Relaxed crystal structures

SrGeBr4 (P2/m), relaxed in r2SCAN+rVV10:
{"group": "P2/m", "cell": {"a": 6.246, "b": 4.239, "c": 7.424, "beta": 90.63}, "sites": [["Sr", "1a", 0, 0, 0], ["Ge", "1f", 0, 0.5, 0.5], ["Br", "2m", 0.2475, 0, 0.3531], ["Br", "2n", 0.2608, 0.5, 0.8134]]}

GeBr (P-3m1), relaxed in r2SCAN+rVV10:
{"group": "P-3m1", "cell": {"a": 4.088, "c": 8.237}, "sites": [["Ge", "2d", "1/3", "2/3", 0.0427], ["Br", "2d", "1/3", "2/3", 0.3239]]}

SrGe2Br4 (P-3m1), relaxed in r2SCAN+rVV10:
{"group": "P-3m1", "cell": {"a": 4.247, "c": 14.789}, "sites": [["Sr", "1b", 0, 0, 0.5], ["Ge", "2d", "1/3", "2/3", 0.022], ["Br", "2d", "1/3", "2/3", 0.179], ["Br", "2d", "1/3", "2/3", 0.6168]]}

SnGe2Br4 (P-3m1), relaxed in r2SCAN+rVV10:
{"group": "P-3m1", "cell": {"a": 4.147, "c": 14.82}, "sites": [["Sn", "1b", 0, 0, 0.5], ["Ge", "2d", "1/3", "2/3", 0.023], ["Br", "2d", "1/3", "2/3", 0.1795], ["Br", "2d", "1/3", "2/3", 0.6192]]}

SrGe3Br6 (P3m1), relaxed in r2SCAN+rVV10:
{"group": "P3m1", "cell": {"a": 4.171, "c": 20.999}, "sites": [["Ge", "1b", "1/3", "2/3", 0.0161], ["Ge", "1c", "2/3", "1/3", 0.984], ["Br", "1b", "1/3", "2/3", 0.1265], ["Br", "1c", "2/3", "1/3", 0.8735], ["Br", "1c", "2/3", "1/3", 0.271], ["Sr", "1a", 0, 0, 0.3552], ["Br", "1b", "1/3", "2/3", 0.4394], ["Br", "1c", "2/3", "1/3", 0.5864], ["Ge", "1a", 0, 0, 0.6589], ["Br", "1b", "1/3", "2/3", 0.7314]]}

SrGe3Br5 (P-3m1), relaxed in r2SCAN+rVV10:
{"group": "P-3m1", "cell": {"a": 4.205, "c": 37.908}, "sites": [["Ge", "2d", "1/3", "2/3", 0.0087], ["Br", "2d", "1/3", "2/3", 0.07], ["Br", "2d", "1/3", "2/3", 0.8501], ["Sr", "2c", 0, 0, 0.196], ["Br", "2d", "1/3", "2/3", 0.2422], ["Br", "2d", "1/3", "2/3", 0.6779], ["Ge", "2d", "1/3", "2/3", 0.6167], ["Ge", "2d", "1/3", "2/3", 0.4008], ["Br", "2d", "1/3", "2/3", 0.462]]}

GeBr2 (P-3m1), relaxed in r2SCAN+rVV10:
{"group": "P-3m1", "cell": {"a": 3.988, "c": 6.327}, "sites": [["Ge", "1a", 0, 0, 0], ["Br", "2d", "1/3", "2/3", 0.2551]]}

SrGe3Br6 (Cc), relaxed in r2SCAN+rVV10:
{"group": "Cc", "cell": {"a": 42.633, "b": 4.244, "c": 7.232, "beta": 99.79}, "sites": [["Sr", "4a", 0, 0.2473, 0], ["Ge", "4a", 0.1521, 0.1895, 0.1624], ["Ge", "4a", 0.3154, 0.2517, 0.6514], ["Ge", "4a", 0.3311, 0.2486, 1.0024], ["Br", "4a", 0.0416, 0.2543, 0.7061], ["Br", "4a", 0.1153, 0.2056, 0.4518], ["Br", "4a", 0.1891, 0.2089, 0.8581], ["Br", "4a", 0.2601, 0.2539, 0.5958], ["Br", "4a", 0.3864, 0.2477, 0.0579], ["Br", "4a", 0.4584, 0.2479, 0.7939]]}

Sn2GeBr5 (P-3m1), relaxed in r2SCAN+rVV10:
{"group": "P-3m1", "cell": {"a": 4.222, "c": 34.025}, "sites": [["Ge", "2d", "1/3", "2/3", 0.0097], ["Br", "2d", "1/3", "2/3", 0.0779], ["Br", "2d", "1/3", "2/3", 0.835], ["Sn", "2c", 0, 0, 0.2156], ["Br", "2d", "1/3", "2/3", 0.2662], ["Br", "2d", "1/3", "2/3", 0.6454], ["Sn", "2c", 0, 0, 0.4052], ["Br", "2d", "1/3", "2/3", 0.4558]]}

Sn3Ge2Br8 (P-3m1), relaxed in r2SCAN+rVV10:
{"group": "P-3m1", "cell": {"a": 4.206, "c": 27.658}, "sites": [["Ge", "2d", "1/3", "2/3", 0.012], ["Br", "2d", "1/3", "2/3", 0.0959], ["Br", "2d", "1/3", "2/3", 0.7968], ["Sn", "2c", 0, 0, 0.2658], ["Br", "2d", "1/3", "2/3", 0.3284], ["Br", "2d", "1/3", "2/3", 0.5626], ["Sn", "1b", 0, 0, 0.5]]}

Sn3Ge2Br8 (R-3m), relaxed in r2SCAN+rVV10:
{"group": "R-3m", "cell": {"a": 4.208, "c": 83.248}, "sites": [["Ge", "6c", 0, 0, 0.3294], ["Br", "6c", 0, 0, 0.3015], ["Br", "6c", 0, 0, 0.0679], ["Sn", "6c", 0, 0, 0.2447], ["Br", "6c", 0, 0, 0.4428], ["Br", "6c", 0, 0, 0.1874], ["Sn", "3b", 0, 0, 0.5]]}

Sn3Ge2Br8 (P3m1), relaxed in r2SCAN+rVV10:
{"group": "P3m1", "cell": {"a": 4.207, "c": 27.65}, "sites": [["Ge", "1b", "1/3", "2/3", 0.012], ["Ge", "1c", "2/3", "1/3", 0.988], ["Br", "1b", "1/3", "2/3", 0.0959], ["Br", "1c", "2/3", "1/3", 0.9041], ["Br", "1c", "2/3", "1/3", 0.2033], ["Sn", "1a", 0, 0, 0.2659], ["Br", "1b", "1/3", "2/3", 0.3284], ["Br", "1a", 0, 0, 0.4375], ["Sn", "1c", "2/3", "1/3", 0.5], ["Br", "1b", "1/3", "2/3", 0.5626], ["Br", "1c", "2/3", "1/3", 0.6716], ["Sn", "1a", 0, 0, 0.7342], ["Br", "1b", "1/3", "2/3", 0.7968]]}
